Relaxed crystal structures

Cs2PbCl4 (I4/mmm), relaxed in HSEsol:
{"group": "I4/mmm", "cell": {"a": 5.603, "c": 17.134}, "sites": [["Cs", "4e", 0, 0, 0.3599], ["Pb", "2a", 0, 0, 0], ["Cl", "4c", 0, 0.5, 0], ["Cl", "4e", 0, 0, 0.1652]]}

Cs2PdBrCl4 (P4/mmm), relaxed in HSEsol:
{"group": "P4/mmm", "cell": {"a": 7.217, "c": 5.219}, "sites": [["Cs", "2e", 0, 0.5, 0.5], ["Pd", "1a", 0, 0, 0], ["Br", "1b", 0, 0, 0.5], ["Cl", "4j", 0.2264, 0.2264, 0]]}

Cs2PtBrCl4 (P4/mmm), relaxed in HSEsol:
{"group": "P4/mmm", "cell": {"a": 7.205, "c": 5.275}, "sites": [["Cs", "2e", 0, 0.5, 0.5], ["Pt", "1a", 0, 0, 0], ["Br", "1b", 0, 0, 0.5], ["Cl", "4j", 0.227, 0.227, 0]]}

Cs2PtCl5 (P4/mmm), relaxed in r2SCAN:
{"group": "P4/mmm", "cell": {"a": 7.241, "c": 5.128}, "sites": [["Cs", "2e", 0, 0.5, 0.5], ["Pt", "1a", 0, 0, 0], ["Cl", "1b", 0, 0, 0.5], ["Cl", "4j", 0.2287, 0.2287, 0]]}

Cs2PdBr2Cl3 (I4/mmm), relaxed in HSEsol:
{"group": "I4/mmm", "cell": {"a": 10.277, "c": 10.282}, "sites": [["Cs", "8f", 0.25, 0.25, 0.25], ["Pd", "2a", 0, 0, 0], ["Pd", "2b", 0, 0, 0.5], ["Br", "8i", 0.2386, 0, 0], ["Cl", "8j", 0.2756, 0.5, 0], ["Cl", "4e", 0, 0, 0.2296]]}

Cs2PdBr2Cl3 (I4/mmm), relaxed in HSE06:
{"group": "I4/mmm", "cell": {"a": 10.548, "c": 10.526}, "sites": [["Cs", "8f", 0.25, 0.25, 0.25], ["Pd", "2a", 0, 0, 0], ["Pd", "2b", 0, 0, 0.5], ["Br", "8i", 0.2348, 0, 0], ["Cl", "8j", 0.2793, 0.5, 0], ["Cl", "4e", 0, 0, 0.2259]]}

Cs2AgCuCl6 (I4/mmm), relaxed in HSEsol:
{"group": "I4/mmm", "cell": {"a": 7.049, "c": 10.783}, "sites": [["Cs", "4d", 0, 0.5, 0.25], ["Cu", "2a", 0, 0, 0], ["Ag", "2b", 0, 0, 0.5], ["Cl", "8h", 0.219, 0.219, 0], ["Cl", "4e", 0, 0, 0.2802]]}

Cs2NaAgCl6 (I4/mmm), relaxed in HSEsol:
{"group": "I4/mmm", "cell": {"a": 7.202, "c": 11.171}, "sites": [["Cs", "4d", 0, 0.5, 0.25], ["Ag", "2a", 0, 0, 0], ["Na", "2b", 0, 0, 0.5], ["Cl", "8h", 0.2247, 0.2247, 0], ["Cl", "4e", 0, 0, 0.2685]]}

Cs2PdBr2Cl3 (Immm), relaxed in HSEsol:
{"group": "Immm", "cell": {"a": 10.072, "b": 10.471, "c": 10.513}, "sites": [["Cs", "8k", 0.25, 0.25, 0.25], ["Pd", "2a", 0, 0, 0], ["Pd", "2c", 0.5, 0.5, 0], ["Br", "4e", 0.2436, 0, 0], ["Cl", "4g", 0, 0.2203, 0], ["Cl", "4f", 0.2708, 0.5, 0], ["Cl", "4h", 0, 0.2205, 0.5], ["Br", "4i", 0, 0, 0.2384]]}

Cs2PdBr2Cl3 (P4/mmm), relaxed in HSEsol:
{"group": "P4/mmm", "cell": {"a": 7.39, "c": 10.012}, "sites": [["Cs", "4i", 0, 0.5, 0.2702], ["Pd", "1a", 0, 0, 0], ["Pd", "1d", 0.5, 0.5, 0.5], ["Br", "4j", 0.2348, 0.2348, 0], ["Cl", "2g", 0, 0, 0.2296], ["Cl", "4k", 0.2814, 0.2814, 0.5]]}
